Relaxed structures: HfTiGe4

Biaxial strain was applied to HfTiGe4 in the (001) plane. Positive strain is tensile. Indices refer to the conventional cell of the ordered crystal (Amm2). The atoms and the rest of the lattice relaxed, so that the only stress is the imposed one.

HfTiGe4 (Amm2), relaxed in r2SCAN (our DFT code):
{"group": "Amm2", "cell": {"a": 3.71, "b": 3.723, "c": 14.733}, "sites": [["Ge", "2a", 0, 0, 0.3525], ["Ge", "2a", 0, 0, 0.6715], ["Ge", "2b", 0.5, 0, 0.5516], ["Ge", "2b", 0.5, 0, 0.8519], ["Hf", "2a", 0, 0, 0.9992], ["Ti", "2b", 0.5, 0, 0.2125]]}

HfTiGe4 (Amm2), relaxed in LDA (GPAW):
{"group": "Amm2", "cell": {"a": 3.678, "b": 3.678, "c": 14.337}, "sites": [["Ge", "2a", 0, 0, 0.3524], ["Ge", "2a", 0, 0, 0.6733], ["Ge", "2b", 0.5, 0, 0.5499], ["Ge", "2b", 0.5, 0, 0.852], ["Hf", "2a", 0, 0, 0.0009], ["Ti", "2b", 0.5, 0, 0.2107]]}

HfTiGe4 (Amm2), relaxed in HSE06 (our DFT code):
{"group": "Amm2", "cell": {"a": 3.712, "b": 3.722, "c": 14.64}, "sites": [["Ge", "2a", 0, 0, 0.3519], ["Ge", "2a", 0, 0, 0.6731], ["Ge", "2b", 0.5, 0, 0.5516], ["Ge", "2b", 0.5, 0, 0.8514], ["Hf", "2a", 0, 0, 0.9994], ["Ti", "2b", 0.5, 0, 0.2118]]}

HfTiGe4 (Amm2), relaxed in HISS+SOC (our DFT code):
{"group": "Amm2", "cell": {"a": 3.685, "b": 3.702, "c": 14.607}, "sites": [["Ge", "2a", 0, 0, 0.3518], ["Ge", "2a", 0, 0, 0.6729], ["Ge", "2b", 0.5, 0, 0.5523], ["Ge", "2b", 0.5, 0, 0.8513], ["Hf", "2a", 0, 0, 0.999], ["Ti", "2b", 0.5, 0, 0.2119]]}

HfTiGe4 (Amm2), relaxed in AM05 (SIESTA):
{"group": "Amm2", "cell": {"a": 3.726, "b": 3.732, "c": 14.425}, "sites": [["Ge", "2a", 0, 0, 0.3525], ["Ge", "2a", 0, 0, 0.6742], ["Ge", "2b", 0.5, 0, 0.5491], ["Ge", "2b", 0.5, 0, 0.8519], ["Hf", "2a", 0, 0, 0.0016], ["Ti", "2b", 0.5, 0, 0.21]]}

HfTiGe4 (Amm2), -2.4% biaxial strain in the (001) plane, relaxed in r2SCAN (our DFT code):
{"group": "Amm2", "cell": {"a": 3.62, "b": 3.635, "c": 15.017}, "sites": [["Ge", "2a", 0, 0, 0.3523], ["Ge", "2a", 0, 0, 0.6709], ["Ge", "2b", 0.5, 0, 0.5533], ["Ge", "2b", 0.5, 0, 0.8515], ["Hf", "2a", 0, 0, 0.9976], ["Ti", "2b", 0.5, 0, 0.2136]]}

HfTiGe4 (Amm2), -2.4% biaxial strain in the (001) plane, relaxed in PBEsol (our DFT code):
{"group": "Amm2", "cell": {"a": 3.62, "b": 3.624, "c": 14.745}, "sites": [["Ge", "2a", 0, 0, 0.3522], ["Ge", "2a", 0, 0, 0.6725], ["Ge", "2b", 0.5, 0, 0.5519], ["Ge", "2b", 0.5, 0, 0.8516], ["Hf", "2a", 0, 0, 0.9989], ["Ti", "2b", 0.5, 0, 0.2121]]}

HfTiGe4 (Amm2), -2.4% biaxial strain in the (001) plane, relaxed in HSE06 (our DFT code):
{"group": "Amm2", "cell": {"a": 3.623, "b": 3.632, "c": 14.92}, "sites": [["Ge", "2a", 0, 0, 0.3516], ["Ge", "2a", 0, 0, 0.6725], ["Ge", "2b", 0.5, 0, 0.5533], ["Ge", "2b", 0.5, 0, 0.8511], ["Hf", "2a", 0, 0, 0.9977], ["Ti", "2b", 0.5, 0, 0.2129]]}

HfTiGe4 (Amm2), -2.4% biaxial strain in the (001) plane, relaxed in HISS+SOC (our DFT code):
{"group": "Amm2", "cell": {"a": 3.597, "b": 3.613, "c": 14.873}, "sites": [["Ge", "2a", 0, 0, 0.3516], ["Ge", "2a", 0, 0, 0.6723], ["Ge", "2b", 0.5, 0, 0.554], ["Ge", "2b", 0.5, 0, 0.851], ["Hf", "2a", 0, 0, 0.9975], ["Ti", "2b", 0.5, 0, 0.2128]]}

HfTiGe4 (Amm2), -1.2% biaxial strain in the (001) plane, relaxed in r2SCAN (our DFT code):
{"group": "Amm2", "cell": {"a": 3.665, "b": 3.679, "c": 14.87}, "sites": [["Ge", "2a", 0, 0, 0.3524], ["Ge", "2a", 0, 0, 0.6712], ["Ge", "2b", 0.5, 0, 0.5525], ["Ge", "2b", 0.5, 0, 0.8517], ["Hf", "2a", 0, 0, 0.9984], ["Ti", "2b", 0.5, 0, 0.213]]}

HfTiGe4 (Amm2), -1.2% biaxial strain in the (001) plane, relaxed in PBEsol (our DFT code):
{"group": "Amm2", "cell": {"a": 3.665, "b": 3.668, "c": 14.591}, "sites": [["Ge", "2a", 0, 0, 0.3523], ["Ge", "2a", 0, 0, 0.6729], ["Ge", "2b", 0.5, 0, 0.5509], ["Ge", "2b", 0.5, 0, 0.8518], ["Hf", "2a", 0, 0, 0], ["Ti", "2b", 0.5, 0, 0.2113]]}

HfTiGe4 (Amm2), -1.2% biaxial strain in the (001) plane, relaxed in HSE06 (our DFT code):
{"group": "Amm2", "cell": {"a": 3.668, "b": 3.677, "c": 14.778}, "sites": [["Ge", "2a", 0, 0, 0.3518], ["Ge", "2a", 0, 0, 0.6728], ["Ge", "2b", 0.5, 0, 0.5525], ["Ge", "2b", 0.5, 0, 0.8513], ["Hf", "2a", 0, 0, 0.9985], ["Ti", "2b", 0.5, 0, 0.2124]]}

HfTiGe4 (Amm2), -1.2% biaxial strain in the (001) plane, relaxed in HISS+SOC (our DFT code):
{"group": "Amm2", "cell": {"a": 3.641, "b": 3.657, "c": 14.735}, "sites": [["Ge", "2a", 0, 0, 0.3517], ["Ge", "2a", 0, 0, 0.6726], ["Ge", "2b", 0.5, 0, 0.5532], ["Ge", "2b", 0.5, 0, 0.8511], ["Hf", "2a", 0, 0, 0.9983], ["Ti", "2b", 0.5, 0, 0.2123]]}

HfTiGe4 (Amm2), +1.2% biaxial strain in the (001) plane, relaxed in r2SCAN (our DFT code):
{"group": "Amm2", "cell": {"a": 3.754, "b": 3.769, "c": 14.588}, "sites": [["Ge", "2a", 0, 0, 0.3525], ["Ge", "2a", 0, 0, 0.6718], ["Ge", "2b", 0.5, 0, 0.5508], ["Ge", "2b", 0.5, 0, 0.8521], ["Hf", "2a", 0, 0, 0.0002], ["Ti", "2b", 0.5, 0, 0.2118]]}

HfTiGe4 (Amm2), +1.2% biaxial strain in the (001) plane, relaxed in PBEsol (our DFT code):
{"group": "Amm2", "cell": {"a": 3.754, "b": 3.757, "c": 14.303}, "sites": [["Ge", "2a", 0, 0, 0.3525], ["Ge", "2a", 0, 0, 0.6737], ["Ge", "2b", 0.5, 0, 0.5489], ["Ge", "2b", 0.5, 0, 0.8521], ["Hf", "2a", 0, 0, 0.0022], ["Ti", "2b", 0.5, 0, 0.2099]]}

HfTiGe4 (Amm2), +1.2% biaxial strain in the (001) plane, relaxed in HSE06 (our DFT code):
{"group": "Amm2", "cell": {"a": 3.757, "b": 3.766, "c": 14.499}, "sites": [["Ge", "2a", 0, 0, 0.3519], ["Ge", "2a", 0, 0, 0.6735], ["Ge", "2b", 0.5, 0, 0.5506], ["Ge", "2b", 0.5, 0, 0.8516], ["Hf", "2a", 0, 0, 0.0004], ["Ti", "2b", 0.5, 0, 0.2112]]}

HfTiGe4 (Amm2), +1.2% biaxial strain in the (001) plane, relaxed in HISS+SOC (our DFT code):
{"group": "Amm2", "cell": {"a": 3.73, "b": 3.746, "c": 14.479}, "sites": [["Ge", "2a", 0, 0, 0.3518], ["Ge", "2a", 0, 0, 0.6731], ["Ge", "2b", 0.5, 0, 0.5514], ["Ge", "2b", 0.5, 0, 0.8514], ["Hf", "2a", 0, 0, 0.9999], ["Ti", "2b", 0.5, 0, 0.2114]]}

HfTiGe4 (Amm2), +2.4% biaxial strain in the (001) plane, relaxed in r2SCAN (our DFT code):
{"group": "Amm2", "cell": {"a": 3.798, "b": 3.813, "c": 14.45}, "sites": [["Ge", "2a", 0, 0, 0.3526], ["Ge", "2a", 0, 0, 0.6721], ["Ge", "2b", 0.5, 0, 0.5499], ["Ge", "2b", 0.5, 0, 0.8522], ["Hf", "2a", 0, 0, 0.0012], ["Ti", "2b", 0.5, 0, 0.2113]]}

HfTiGe4 (Amm2), +2.4% biaxial strain in the (001) plane, relaxed in PBEsol (our DFT code):
{"group": "Amm2", "cell": {"a": 3.798, "b": 3.802, "c": 14.167}, "sites": [["Ge", "2a", 0, 0, 0.3526], ["Ge", "2a", 0, 0, 0.674], ["Ge", "2b", 0.5, 0, 0.548], ["Ge", "2b", 0.5, 0, 0.8521], ["Hf", "2a", 0, 0, 0.0032], ["Ti", "2b", 0.5, 0, 0.2093]]}

HfTiGe4 (Amm2), +2.4% biaxial strain in the (001) plane, relaxed in LDA (GPAW):
{"group": "Amm2", "cell": {"a": 3.766, "b": 3.766, "c": 14.056}, "sites": [["Ge", "2a", 0, 0, 0.326], ["Ge", "2a", 0, 0, 0.6475], ["Ge", "2b", 0.5, 0, 0.1478], ["Ge", "2b", 0.5, 0, 0.4519], ["Hf", "2a", 0, 0, 0.997], ["Ti", "2b", 0.5, 0, 0.7905]]}

HfTiGe4 (Amm2), +2.4% biaxial strain in the (001) plane, relaxed in HSE06 (our DFT code):
{"group": "Amm2", "cell": {"a": 3.801, "b": 3.811, "c": 14.367}, "sites": [["Ge", "2a", 0, 0, 0.352], ["Ge", "2a", 0, 0, 0.6738], ["Ge", "2b", 0.5, 0, 0.5496], ["Ge", "2b", 0.5, 0, 0.8517], ["Hf", "2a", 0, 0, 0.0014], ["Ti", "2b", 0.5, 0, 0.2107]]}

HfTiGe4 (Amm2), +2.4% biaxial strain in the (001) plane, relaxed in HISS+SOC (our DFT code):
{"group": "Amm2", "cell": {"a": 3.774, "b": 3.79, "c": 14.348}, "sites": [["Ge", "2a", 0, 0, 0.3519], ["Ge", "2a", 0, 0, 0.6734], ["Ge", "2b", 0.5, 0, 0.5505], ["Ge", "2b", 0.5, 0, 0.8515], ["Hf", "2a", 0, 0, 0.0009], ["Ti", "2b", 0.5, 0, 0.211]]}

HfTiGe4 (Amm2), +2.4% biaxial strain in the (001) plane, relaxed in AM05 (SIESTA):
{"group": "Amm2", "cell": {"a": 3.815, "b": 3.821, "c": 14.14}, "sites": [["Ge", "2a", 0, 0, 0.3526], ["Ge", "2a", 0, 0, 0.6748], ["Ge", "2b", 0.5, 0, 0.5471], ["Ge", "2b", 0.5, 0, 0.8522], ["Hf", "2a", 0, 0, 0.0039], ["Ti", "2b", 0.5, 0, 0.2085]]}

HfTiGe4 (Amm2), +2.4% biaxial strain in the (001) plane, other dimensions held, relaxed in r2SCAN (our DFT code):
{"group": "Amm2", "cell": {"a": 3.798, "b": 3.813, "c": 14.73}, "sites": [["Ge", "2a", 0, 0, 0.3527], ["Ge", "2a", 0, 0, 0.6714], ["Ge", "2b", 0.5, 0, 0.5506], ["Ge", "2b", 0.5, 0, 0.8521], ["Hf", "2a", 0, 0, 0], ["Ti", "2b", 0.5, 0, 0.2124]]}

HfTiGe4 (Amm2), +2.4% biaxial strain in the (001) plane, other dimensions held, relaxed in PBEsol (our DFT code):
{"group": "Amm2", "cell": {"a": 3.798, "b": 3.802, "c": 14.443}, "sites": [["Ge", "2a", 0, 0, 0.3526], ["Ge", "2a", 0, 0, 0.6733], ["Ge", "2b", 0.5, 0, 0.5488], ["Ge", "2b", 0.5, 0, 0.8521], ["Hf", "2a", 0, 0, 0.0021], ["Ti", "2b", 0.5, 0, 0.2103]]}

HfTiGe4 (Amm2), +2.4% biaxial strain in the (001) plane, other dimensions held, relaxed in HSE06 (our DFT code):
{"group": "Amm2", "cell": {"a": 3.801, "b": 3.811, "c": 14.641}, "sites": [["Ge", "2a", 0, 0, 0.352], ["Ge", "2a", 0, 0, 0.6732], ["Ge", "2b", 0.5, 0, 0.5505], ["Ge", "2b", 0.5, 0, 0.8516], ["Hf", "2a", 0, 0, 0.0002], ["Ti", "2b", 0.5, 0, 0.2117]]}

HfTiGe4 (Amm2), +2.4% biaxial strain in the (001) plane, other dimensions held, relaxed in HISS+SOC (our DFT code):
{"group": "Amm2", "cell": {"a": 3.774, "b": 3.79, "c": 14.607}, "sites": [["Ge", "2a", 0, 0, 0.3519], ["Ge", "2a", 0, 0, 0.6729], ["Ge", "2b", 0.5, 0, 0.5512], ["Ge", "2b", 0.5, 0, 0.8514], ["Hf", "2a", 0, 0, 0.9998], ["Ti", "2b", 0.5, 0, 0.212]]}
